Relaxed structures: amorphous SiO2/HfO2 with an oxide layer of 75% Pa and 25% Li

Each slab has the added oxide between SiO2 below and HfO2 above. Learned potentials melted, quenched and relaxed it. DFT then relaxed only its middle, for up to 12 steps.

A slab (Hf24Li2O112Pa6Si24), relaxed in r2SCAN:
168
Lattice="10.5 0 0 0 10.5 0 0 0 30" pbc="T T F"
O 8.393 4.509 5.503
O 8.244 7.063 5.493
O 7.973 9.884 5.577
O 0.347 5.81 5.714
O 7.394 2.097 5.845
O 5.726 4.216 5.978
O 3.001 4.612 6.007
Si 9.213 5.822 6.029
O 9.852 1.128 6.181
Si 7.237 3.66 6.282
Si 8.273 8.459 6.334
Si 8.248 0.815 6.354
O 0.649 3.451 6.425
Si 1.443 4.853 6.517
O 4.195 2.248 6.614
Si 4.308 3.884 6.701
O 9.821 8.393 6.771
Si 0.405 1.994 7.061
O 1.873 1.411 7.312
O 1.326 9.439 7.581
Si 3.43 1.327 7.702
O 9.158 5.789 7.656
O 7.431 8.527 7.75
O 3.8 10.243 7.806
O 7.784 0.582 7.907
O 7.485 3.846 7.894
O 1.698 5.361 8.048
Si 0.031 8.687 8.174
O 4.382 4.26 8.305
O 3.086 7.684 8.368
Si 2.68 9.255 8.429
O 10.147 2.132 8.457
Si 8.338 4.94 8.752
Si 7.905 9.722 8.788
Si 1.965 6.646 8.987
O 0.535 7.417 9.044
O 9.495 9.501 9.118
O 3.798 1.893 9.174
Si 4.335 3.345 9.656
O 9.343 4.136 9.721
O 7.864 6.08 9.829
Si 9.59 2.569 9.905
O 2.345 9.531 10.011
O 7.118 9.576 10.161
O 5.801 3.27 10.374
O 8.169 1.964 10.467
O 2.285 6.258 10.479
O 3.26 3.903 10.705
O 0.251 2.335 10.98
Si 6.756 2.284 11.258
Si 8.571 6.248 11.32
O 5.946 0.886 11.44
O 10.198 6.049 11.418
Si 2.046 9.409 11.603
Si 1.243 6.389 11.724
Si 6.804 10.033 11.678
O 8.342 7.729 11.948
O 1.047 0.094 12.037
O 1.433 7.977 12.113
Si 0.854 1.675 12.318
Si 2.886 3.946 12.28
O 7.723 5.245 12.256
O 3.426 9.768 12.373
O 5.897 8.896 12.457
O 1.854 5.173 12.65
O 2.265 2.466 12.661
O 7.005 2.787 12.776
O 7.992 10.289 12.762
O 4.263 4.074 13.094
Si 4.529 9.094 13.337
O 10.417 1.86 13.586
Li 8.433 1.608 13.671
Pa 6.239 4.682 13.674
O 3.995 7.626 13.797
Pa 8.217 8.359 13.964
Li 3.473 1.101 14.23
O 6.878 6.693 14.406
O 9.839 7.289 14.427
O 4.786 10.082 14.583
O 10.142 4.397 14.868
Si 3.392 7.644 15.334
O 1.995 1.192 15.437
O 8.843 1.999 15.54
Hf 0.32 2.508 15.5
O 7.232 4.238 15.454
O 4.962 5.248 15.509
O 2.409 8.936 15.466
O 2.554 6.31 15.689
O 6.425 1.119 15.797
O 7.284 8.783 15.886
Pa 0.14 5.892 16.04
O 1.641 3.857 16.333
O 4.687 7.975 16.277
Hf 5.681 9.925 16.522
Pa 6.525 6.386 16.64
Pa 7.435 2.58 16.856
Hf 3.333 4.738 16.927
O 8.524 6.212 16.917
O 0.484 7.747 16.887
O 4.383 2.98 17.02
Pa 1.881 10.313 16.979
O 0.066 1.061 17.108
O 3.979 0.053 17.571
O 9.653 3.773 17.732
O 4.744 5.951 17.902
O 6.8 4.221 18.191
O 6.128 1.211 18.322
O 1.557 5.807 18.276
O 6.001 8.716 18.471
O 2.112 1.551 18.608
Hf 4.082 2.031 18.658
O 9.379 8.545 18.788
O 2.285 8.894 18.771
Hf 0.076 1.975 18.941
Hf 0.609 7.622 18.9
O 3.315 4.129 19.101
O 8.434 2.393 19.311
Hf 8.664 4.663 19.34
O 7.206 6.216 19.336
Hf 5.381 5.116 19.574
Hf 4.172 8.756 19.592
Hf 7.686 8.299 19.69
O 9.959 6.078 19.864
O 10.374 0.418 20.057
Hf 6.924 1.381 20.12
O 5.309 3.064 20.148
Hf 1.738 5.064 20.16
O 0.422 3.459 20.301
O 4.526 6.855 20.26
O 7.666 10.174 20.506
O 4.804 10.378 20.461
O 1.523 7.032 20.727
O 6.695 7.644 21.365
O 8.438 4.416 21.528
O 9.082 8.456 21.485
O 3.345 4.987 21.821
Hf 9.77 0.017 21.895
O 5.976 1.606 21.93
O 5.873 5.053 21.94
O 3.412 8.457 21.945
O 3.362 1.608 21.981
O 8.682 1.71 21.959
Hf 10.421 7.076 22.147
O 0.591 5.08 22.164
Hf 4.852 3.334 22.317
Hf 4.958 6.867 22.347
Hf 10.02 3.278 22.424
O 0.662 1.421 22.488
Hf 4.759 0.047 22.66
O 0.684 9.025 22.694
Hf 7.533 8.289 23.018
O 5.558 8.816 23.149
Hf 7.444 4.981 23.342
O 8.837 6.713 23.354
Hf 7.312 1.667 23.495
Hf 2.138 5.083 23.466
O 8.272 10.188 23.457
Hf 2.238 1.803 23.628
Hf 2.378 8.43 23.604
O 6.206 3.42 23.825
O 6.407 6.655 23.844
O 3.485 3.404 23.857
O 3.563 6.695 23.866
O 1.109 6.839 23.908
O 8.681 3.337 23.977
O 1.007 3.413 24.029
O 2.939 10.385 24.052
O 5.696 0.724 24.235

A slab (Hf24Li2O112Pa6Si24), relaxed in r2SCAN:
168
Lattice="10.5 0 0 0 10.5 0 0 0 29" pbc="T T F"
O 4.413 2.258 5.144
O 3.94 5.146 5.194
O 2.058 3.404 5.333
O 4.41 7.723 5.448
O 5.436 10.142 5.535
O 2.868 0.084 5.604
O 1.858 6.798 5.603
Si 3.628 3.621 5.678
O 9.622 7.086 5.652
O 0.536 1.276 5.841
O 7.02 7.79 5.809
Si 4.308 0.776 5.892
Si 3.434 6.524 5.93
O 0.703 9.109 6.022
Si 5.616 8.594 6.099
O 10.113 3.799 6.173
Si 0.883 2.815 6.262
O 7.891 5.193 6.282
Si 0.564 7.515 6.28
Si 1.424 10.497 6.341
Si 8.194 6.815 6.403
Si 8.693 3.921 6.947
O 8.135 2.381 6.994
O 3.928 3.719 7.267
O 4.317 1.161 7.484
O 3.536 6.479 7.54
O 5.439 8.671 7.716
O 1.507 2.741 7.778
O 0.491 7.145 7.876
O 1.609 0.13 7.963
O 6.822 0.281 8.012
O 8.406 7.182 7.984
Si 4.563 2.6 8.221
Si 7.302 1.797 8.278
O 6.127 2.892 8.319
O 8.848 4.271 8.507
Si 1.221 1.483 8.765
Si 9.74 7.282 8.922
Si 6.03 9.64 8.866
Si 3.522 6.485 9.134
O 10.21 1.671 9.157
O 9.7 8.792 9.539
O 5.077 6.603 9.642
O 4.054 2.781 9.741
O 2.934 5.113 9.735
O 2.538 7.663 9.704
O 4.795 10.42 9.699
O 7.802 1.77 9.815
Si 8.83 4.741 10.038
O 6.884 8.911 10.01
O 2.201 1.085 10.079
O 9.759 6.104 10.066
Si 9.27 1.879 10.439
O 7.328 5.151 10.414
Si 3.567 0.352 10.706
Si 3.624 4.025 10.736
Si 5.948 5.888 10.826
O 9.4 3.455 10.933
Si 9.759 9.406 11.052
Si 2.15 8.221 11.177
O 9.577 0.535 11.314
O 4.976 4.726 11.398
O 3.211 9.406 11.442
O 0.724 8.934 11.508
Si 6.99 8.589 11.614
O 6.391 7.084 11.848
O 2.637 3.624 11.884
O 8.591 8.692 11.912
O 4.059 1.078 12.098
O 2.199 7.008 12.257
Li 1.657 5.025 12.467
O 6.204 9.662 12.521
Li 3.396 2.572 13.139
O 4.354 7.949 13.841
Pa 4.697 10.359 13.857
O 2.336 9.773 14.207
O 2.12 5.16 14.347
O 9.15 4.283 14.448
Pa 2.382 7.42 14.398
O 7.812 7.687 14.406
O 5.019 1.958 14.519
O 2.165 2.503 14.866
O 0.388 7.512 15.004
O 10.323 1.354 15.237
O 6.009 5.085 15.151
Pa 5.958 7.245 15.338
O 5.709 9.435 15.372
Hf 1.677 0.579 15.531
Si 2.2 4 15.462
Pa 9.37 3.083 15.833
Hf 5.563 3.303 15.876
Pa 9.118 8.442 15.863
O 3.676 6.733 15.971
O 8.178 10.293 16.172
O 3.543 0.256 16.295
O 7.313 2.393 16.331
O 3.585 4.063 16.352
O 0.987 4.264 16.572
O 7.468 7.69 16.823
O 0.628 9.811 16.776
Hf 7.358 0.678 17.704
Hf 3.906 5.653 17.724
O 5.401 1.843 17.771
O 5.662 4.46 17.803
O 5.26 7.099 17.822
O 9.784 7.209 17.77
O 9.284 1.739 17.936
O 9.109 4.341 17.86
O 1.952 1.361 18.085
Hf 0.247 5.478 18.123
O 2.063 6.488 18.103
Hf 3.992 0.392 18.169
Hf 0.123 0.231 18.47
O 5.868 9.911 18.528
O 8.735 9.804 18.718
O 3.467 9.189 19.13
O 3.477 4.122 19.205
Hf 5.495 8.117 19.433
Hf 9.07 3.085 19.527
Pa 5.667 3.29 19.487
Hf 9.162 8.027 19.516
Hf 2.071 2.739 19.597
O 0.504 4.037 19.55
Hf 2.087 7.836 19.613
O 0.549 9.183 19.656
O 7.379 1.688 19.759
O 3.837 1.578 20.005
O 7.428 4.219 19.968
O 0.262 6.66 20.048
O 7.32 7.314 19.964
O 0.282 1.555 20.097
O 3.896 6.8 20.057
O 2.088 2.723 21.684
O 5.59 2.721 21.682
O 9.09 2.721 21.682
O 2.089 7.974 21.692
O 5.588 7.972 21.687
O 9.094 7.97 21.69
O 2.091 0.196 21.881
O 5.592 0.195 21.879
O 9.095 0.194 21.882
O 2.091 5.448 21.884
O 5.59 5.447 21.883
O 9.093 5.445 21.882
Hf 0.342 1.31 22.169
Hf 3.841 1.31 22.167
Hf 7.344 1.308 22.166
Hf 0.341 6.561 22.176
Hf 3.841 6.562 22.175
Hf 7.342 6.559 22.173
Hf 2.09 3.974 23.27
Hf 5.59 3.971 23.268
Hf 9.091 3.971 23.268
Hf 2.091 9.226 23.274
Hf 5.592 9.225 23.271
Hf 9.093 9.224 23.273
O 0.338 2.678 23.641
O 3.843 2.679 23.638
O 7.341 2.679 23.636
O 3.847 7.93 23.647
O 7.339 7.931 23.641
O 0.341 5.119 23.698
O 3.84 5.12 23.698
O 7.341 5.12 23.696
O 0.339 7.928 23.65
O 0.344 10.37 23.697
O 3.841 10.372 23.694
O 7.343 10.372 23.693

A slab (Hf24Li2O112Pa6Si24), relaxed in r2SCAN:
168
Lattice="10.5 0 0 0 10.5 0 0 0 29" pbc="T T F"
O 0.461 9.756 5.049
O 0.655 1.933 5.154
O 9.621 7.134 5.244
O 3.019 0.403 5.482
O 9.746 4.379 5.548
Si 1.363 0.512 5.658
Si 9.87 8.713 5.743
O 8.379 9.39 5.732
Si 10.28 2.947 6.139
Si 9.252 5.818 6.192
O 5.738 10.232 6.162
Si 4.124 10.233 6.539
O 7.651 5.815 6.597
O 3.642 8.702 6.6
O 8.962 2.128 6.677
O 4.944 6.432 6.676
Si 7.14 9.61 6.79
O 2.16 6.698 7.138
O 0.056 8.493 7.195
O 1.25 0.537 7.275
Si 3.674 7.267 7.311
Si 6.43 6.566 7.39
O 0.745 3.134 7.455
O 10.139 5.967 7.548
O 6.796 8.162 7.453
Si 0.728 7.141 7.791
O 7.773 0.113 7.903
O 4.055 0.388 8.033
Si 8.644 1.46 8.129
Si 0.999 1.764 8.311
O 10.046 1.29 8.931
O 6.143 5.999 8.912
O 3.961 7.389 8.906
O 7.734 2.413 9.088
O 0.969 7.314 9.349
Si 4.666 0.339 9.513
O 1.995 2.198 9.515
O 5.886 9.754 9.723
O 3.928 4.794 9.811
Si 4.749 6.194 9.756
O 5.293 1.803 9.886
Si 6.815 2.126 10.386
Li 2.779 8.682 10.526
O 3.531 10.419 10.549
O 1.046 5.024 10.82
Si 0.812 6.628 10.821
Pa 2.7 3.56 11.073
O 7.394 0.798 11.215
Si 6.541 9.857 11.221
O 6.701 3.431 11.311
O 4.859 6.776 11.27
O 9.874 7.29 11.342
O 7.691 5.84 11.432
O 7.49 8.572 11.54
O 1.882 7.492 11.638
Si 8.359 7.234 11.918
O 3.469 1.886 12.183
Si 3.675 0.211 12.324
Si 7.091 4.624 12.341
O 5.319 10.124 12.25
O 2.232 9.936 12.431
O 3.324 4.971 12.483
Si 4.467 6.118 12.744
O 5.779 5.2 13.135
Hf 0.934 8.651 13.1
O 9.723 9.694 13.259
O 8.017 4.022 13.506
O 8.514 7.062 13.504
O 4.163 7.279 13.839
O 0.774 6.825 13.87
O 0.348 1.728 14.095
O 3.894 10.475 14.102
Pa 8.98 0.873 14.239
O 7.035 1.723 14.54
Li 5.282 1.074 14.775
O 0.535 4.519 14.986
O 1.774 8.961 14.959
O 3.061 3.365 15.148
Si 8.386 6.942 15.081
Si 0.713 6.105 15.268
Pa 3.677 8.837 15.366
O 7.363 5.806 15.543
O 7.859 8.435 15.47
Pa 7.252 3.656 15.554
Pa 1.064 2.731 15.836
O 9.075 2.839 15.761
O 9.733 6.572 15.94
O 5.727 10.071 15.952
O 9.183 0.288 16.18
O 5.136 4.837 16.303
O 1.936 6.355 16.292
O 2.071 1.049 16.402
O 5.16 2.355 16.445
Si 4.072 3.604 16.35
Si 6.688 8.843 16.465
O 5.54 7.721 16.659
O 3.106 3.931 17.653
O 3.61 9.586 17.731
O 7.516 4.455 17.809
O 7.316 9.576 17.806
O 0.282 4.49 17.929
Hf 5.742 5.957 17.938
O 7.371 1.754 18.049
Pa 5.481 0.637 18.079
O 0.269 1.857 18.063
O 7.51 7.02 18.108
O 0.333 9.796 18.099
Hf 9.156 0.498 18.2
Hf 1.961 5.807 18.296
O 3.817 6.686 18.255
O 0.289 7.019 18.305
Hf 1.963 0.479 18.373
Hf 9.155 5.785 18.402
O 3.723 1.614 18.474
O 5.423 4.342 19.291
Hf 7.322 3.188 19.541
Hf 3.798 8.312 19.545
Hf 0.28 3.208 19.618
Hf 3.714 3.254 19.647
Hf 7.328 8.384 19.641
O 5.521 9.601 19.617
Hf 0.322 8.483 19.65
O 8.975 9.614 19.741
O 2.04 4.396 19.873
O 9.039 4.397 19.864
O 2.15 9.55 19.854
O 5.656 1.895 20.038
O 9.049 1.857 19.994
O 2.071 7.079 20.049
O 5.642 7.08 19.985
O 1.905 1.827 20.064
O 9.03 7.074 20.096
O 0.303 2.987 21.721
O 3.8 2.988 21.718
O 7.302 2.989 21.718
O 0.306 8.24 21.714
O 3.803 8.239 21.716
O 7.306 8.24 21.715
O 0.302 0.46 21.914
O 3.802 0.461 21.911
O 7.305 0.464 21.913
O 0.3 5.712 21.915
O 3.803 5.712 21.914
O 7.301 5.712 21.913
Hf 2.052 1.575 22.202
Hf 5.553 1.576 22.2
Hf 9.054 1.577 22.204
Hf 2.052 6.825 22.198
Hf 5.552 6.827 22.2
Hf 9.05 6.825 22.201
Hf 0.301 4.239 23.305
Hf 3.802 4.239 23.303
Hf 7.3 4.239 23.303
Hf 0.303 9.487 23.302
Hf 3.802 9.49 23.3
Hf 7.303 9.49 23.3
O 2.053 0.135 23.728
O 5.552 0.136 23.725
O 9.052 0.136 23.73
O 2.052 2.944 23.675
O 5.552 2.943 23.673
O 9.053 2.945 23.675
O 2.052 5.385 23.726
O 5.552 5.385 23.727
O 9.048 5.385 23.729
O 2.052 8.194 23.669
O 5.555 8.195 23.671
O 9.053 8.194 23.672

A slab (Hf24Li2O112Pa6Si24), relaxed in r2SCAN:
168
Lattice="10.5 0 0 0 10.5 0 0 0 29" pbc="T T F"
O 3.448 8.718 5.031
O 0.634 7.739 5.186
O 6.03 9.548 5.161
O 8.596 8.468 5.519
O 4.009 0.845 5.627
Si 4.506 9.771 5.742
O 7.993 0.663 5.792
Si 2.166 7.961 5.757
O 9.42 3.087 5.911
Si 7.485 9.611 5.934
O 9.349 5.873 6.002
O 2.666 6.396 5.983
O 3.148 3.468 6.095
Si 9.773 7.464 6.075
O 10.472 0.589 6.177
Si 9.185 1.55 6.47
Si 3.411 1.947 6.69
Si 9.834 4.478 6.716
Si 2.521 4.906 6.691
O 0.948 4.583 6.865
O 1.863 9.152 6.871
Si 1.078 0.036 7.232
O 2.069 1.305 7.348
O 4.611 9.432 7.34
O 7.209 9.273 7.496
O 10.144 7.732 7.652
O 4.399 2.02 7.987
O 3.348 5.159 8.048
O 8.902 1.745 8.071
O 9.188 4.302 8.205
Si 5.838 8.989 8.294
O 0.243 10.16 8.572
O 5.655 7.423 8.683
Si 10.063 8.739 8.937
Si 9.267 2.961 9.108
Si 4.914 1.233 9.328
O 5.759 10.294 9.322
Si 3.035 5.062 9.631
O 0.234 2.875 9.736
O 6.585 5.029 9.779
O 8.681 8.946 9.782
O 1.781 6.04 9.87
Si 5.719 6.394 10.004
O 5.752 2.404 10.063
O 0.435 8.135 10.114
O 3.626 0.802 10.198
O 8.223 3.062 10.322
O 2.647 3.636 10.288
O 4.265 5.783 10.383
Si 6.718 3.588 10.56
Si 1.658 7.37 10.744
O 2.873 8.414 10.814
Si 1.24 3.104 10.997
O 6.259 7.206 11.283
Si 8.79 9.238 11.397
O 1.391 1.541 11.559
O 9.748 0 11.658
O 7.304 9.517 11.942
Pa 3.221 10.219 11.918
O 6.492 3.795 12.144
O 0.796 4.001 12.221
O 1.248 6.913 12.256
O 9.318 7.948 12.257
Si 6.29 8.351 12.449
Si 0.291 0.836 12.582
O 4.845 9.027 12.63
O 3.936 1.294 13.012
Li 1.907 5.201 13.01
Si 10.414 7.211 13.155
O 1.355 10.279 13.254
O 9.947 1.89 13.455
Si 6.114 3.952 13.699
O 4.693 4.772 13.798
O 6.911 7.698 13.81
O 9.931 5.829 13.873
O 5.904 2.55 14.488
O 7.344 4.711 14.457
O 0.425 7.992 14.473
Pa 9.571 3.712 14.61
O 2.494 5.973 14.696
O 2.075 2.199 14.922
Li 1.488 9.417 14.929
Pa 4.034 1.636 15.066
Si 3.993 5.504 15.096
O 4.277 10.044 15.259
O 4.896 6.803 15.501
O 0.767 4.225 15.734
Pa 7.356 6.887 15.693
O 9.621 2.243 16.105
Pa 0.832 6.551 16.087
O 3.989 4.45 16.313
O 8.98 8.026 16.28
O 2.248 8.329 16.339
O 9.053 5.292 16.357
Hf 1.153 2.297 16.745
O 6.329 8.513 16.711
Pa 4.276 8.618 16.856
O 2.909 1.052 16.954
O 2.077 6.102 17.724
O 0.374 0.619 17.925
O 7.583 6.651 18.052
O 2.416 3.22 18.176
O 7.827 3.31 18.175
O 4.727 6.728 18.2
O 10.253 6.838 18.231
O 8.119 10.302 18.19
O 4.997 10.442 18.21
O 5.003 3.192 18.331
O 10.386 3.362 18.253
Hf 3.744 4.93 18.371
Hf 8.793 8.411 18.359
Hf 8.992 1.623 18.459
Hf 8.919 5.009 18.488
Hf 3.824 1.59 18.691
O 2.125 8.63 19.36
Hf 1.225 6.843 19.655
Hf 6.132 6.824 19.721
Hf 6.379 10.229 19.732
Hf 1.038 10.293 19.712
Hf 6.448 3.305 19.768
Hf 1.141 3.383 19.826
O 7.456 8.442 19.832
O 7.5 1.523 19.904
O 2.273 1.418 19.957
O 2.326 5.094 19.965
O 7.493 5.087 19.963
O 10.135 8.711 20.025
O 4.969 5.022 20.143
O 10.166 1.583 20.194
O 10.252 5.055 20.152
O 5.05 8.563 20.234
O 5.056 1.504 20.286
O 0.872 3.317 21.846
O 6.122 3.307 21.847
O 0.874 6.806 21.841
O 6.123 6.809 21.844
O 0.874 10.309 21.845
O 6.125 10.303 21.846
O 3.597 3.307 22.04
O 8.845 3.312 22.037
O 3.599 6.806 22.037
O 8.848 6.809 22.034
O 3.598 10.306 22.037
O 8.85 10.312 22.04
Hf 4.713 1.556 22.331
Hf 9.962 1.562 22.33
Hf 4.713 5.058 22.33
Hf 9.965 5.061 22.327
Hf 4.717 8.556 22.33
Hf 9.965 8.558 22.325
Hf 2.128 3.308 23.428
Hf 7.379 3.309 23.43
Hf 2.129 6.806 23.426
Hf 7.382 6.807 23.427
Hf 2.13 10.305 23.428
Hf 7.38 10.307 23.429
O 0.836 1.564 23.799
O 6.085 1.557 23.8
O 0.837 5.064 23.803
O 6.088 5.061 23.8
O 0.838 8.557 23.797
O 6.089 8.558 23.804
O 8.53 8.557 23.85
O 3.276 1.555 23.853
O 8.526 1.56 23.855
O 3.279 5.057 23.854
O 8.529 5.059 23.853
O 3.278 8.556 23.854

A slab (Hf24Li2O112Pa6Si24), relaxed in r2SCAN:
168
Lattice="10.5 0 0 0 10.5 0 0 0 29" pbc="T T F"
O 6.463 9.793 5.12
O 0.962 0.732 5.174
O 8.982 10.395 5.181
O 3.79 0.089 5.402
O 9.45 2.54 5.422
O 8.366 7.775 5.358
O 7.145 3.904 5.501
O 9.337 5.275 5.731
Si 7.912 9.303 5.699
Si 9.97 1.032 5.782
O 4.889 5.607 5.804
O 4.597 8.189 5.849
Si 2.286 0.317 6.038
O 4.737 3.018 6.044
Si 5.062 9.721 5.958
Si 8.681 3.822 6.069
Si 5.747 4.28 6.236
Si 9.066 6.73 6.413
Si 4.341 6.861 6.709
O 0.046 7.358 6.743
O 1.889 9.407 6.75
O 2.49 1.681 6.911
O 2.732 6.909 7.055
Si 3.699 2.698 7.234
Si 1.471 7.931 7.307
O 7.829 9.237 7.333
O 9.979 0.842 7.397
O 5.452 10.163 7.497
O 8.748 3.639 7.689
O 8.011 6.479 7.673
O 3.157 4.156 7.774
O 6.177 4.528 7.787
O 5.326 6.929 8.019
O 0.675 4.201 8.413
Si 6.609 5.971 8.393
Si 6.807 9.943 8.388
O 4.516 2.015 8.453
O 7.652 0.794 8.764
Si 9.281 0.864 8.881
O 1.38 8.025 8.923
Si 9.716 3.73 8.97
Si 2.16 4.11 9.072
O 9.737 2.241 9.609
O 6.272 9.312 9.758
O 9.734 10.131 9.839
O 2.482 2.684 9.873
Si 3.948 1.925 9.953
O 6.852 6 9.971
O 9.198 4.774 10.094
O 2.336 5.338 10.093
O 3.963 8.169 10.338
O 4.057 0.359 10.376
Si 4.891 9.467 10.612
Pa 2.045 7.364 10.795
O 4.768 2.822 11.024
Si 7.902 5.251 10.963
O 0.097 8.073 11.338
Si 9.846 9.515 11.343
O 7.12 3.958 11.503
Si 6.023 2.942 12.064
O 8.425 9.425 12.122
O 8.32 6.246 12.155
O 5.372 9.358 12.164
O 0.318 10.492 12.238
O 6.763 1.525 12.252
O 2.573 9.034 12.359
O 3.067 6.474 12.63
Li 3.423 4.044 12.738
Si 1.52 9.966 13.18
O 5.261 3.439 13.411
Pa 4.384 7.772 13.526
Pa 7.1 10.391 13.53
O 5.686 6.114 13.711
O 2.282 0.698 13.894
O 2.548 3.411 14.238
Pa 7.921 6.85 14.178
O 7.654 4.51 14.302
O 6.204 8.482 14.333
O 0.944 8.978 14.372
O 5.241 0.604 14.503
O 8.591 8.802 14.982
Hf 5.747 4.44 15.091
O 7.928 0.772 15.233
O 3.459 9.031 15.186
O 9.451 6.089 15.313
O 10.441 3.279 15.396
Si 1.55 3.479 15.437
Pa 3.621 1.171 15.485
Si 1.916 8.758 15.654
Hf 8.84 4.311 15.906
O 4.217 5.974 16.045
O 6.878 6.098 16.126
O 4.659 2.985 16.154
O 1.838 7.249 16.2
O 1.916 2.208 16.483
O 1.803 4.715 16.491
O 7.069 3.493 16.585
Hf 8.387 9.887 16.609
Si 2.725 6.024 16.753
O 1.571 9.873 16.759
O 6.914 8.728 17.316
O 4.565 0.866 17.633
Hf 5.791 6.562 17.662
Hf 5.807 2.645 17.933
O 9.464 4.324 17.939
O 9.54 8.705 17.922
O 7.075 0.895 17.994
O 9.657 0.954 17.984
O 4.601 8.188 18.035
O 5.264 4.673 18.249
Pa 0.61 2.724 18.31
O 2.964 6.15 18.357
Hf 5.685 9.888 18.483
Hf 0.666 9.869 18.572
O 7.343 6.416 19.05
O 1.624 1.081 19.085
O 1.893 3.88 19.319
O 1.611 8.426 19.4
O 7.323 2.962 19.471
Hf 8.343 1.095 19.649
Hf 8.458 4.702 19.633
Hf 8.581 8.077 19.615
Hf 3.722 4.566 19.654
Hf 3.43 7.948 19.684
O 7.263 9.716 19.846
Li 3.381 1.138 19.904
O 4.566 2.77 19.901
O 9.79 2.775 20.101
O 4.419 9.732 20.093
O 4.583 6.343 20.235
O 9.638 6.353 20.155
O 9.792 9.886 20.176
O 3.345 1.069 21.795
O 8.598 1.075 21.781
O 3.345 4.559 21.802
O 8.598 4.571 21.781
O 3.348 8.057 21.795
O 8.6 8.069 21.779
O 0.623 1.071 21.991
O 5.868 1.071 21.979
O 0.623 4.569 21.994
O 5.87 4.569 21.985
O 0.626 8.072 21.986
O 5.872 8.067 21.975
Hf 4.75 2.819 22.281
Hf 10.007 2.821 22.273
Hf 4.753 6.317 22.28
Hf 10.009 6.321 22.269
Hf 4.755 9.817 22.272
Hf 10.01 9.821 22.27
Hf 2.09 1.067 23.382
Hf 7.339 1.072 23.364
Hf 2.088 4.566 23.386
Hf 7.342 4.571 23.366
Hf 2.09 8.066 23.38
Hf 7.341 8.07 23.361
O 8.629 2.825 23.738
O 8.63 6.325 23.733
O 3.382 9.812 23.743
O 8.629 9.822 23.731
O 0.938 2.818 23.81
O 3.381 2.811 23.759
O 6.19 2.821 23.8
O 0.938 6.321 23.806
O 3.381 6.316 23.754
O 6.19 6.324 23.8
O 0.939 9.819 23.807
O 6.19 9.821 23.794
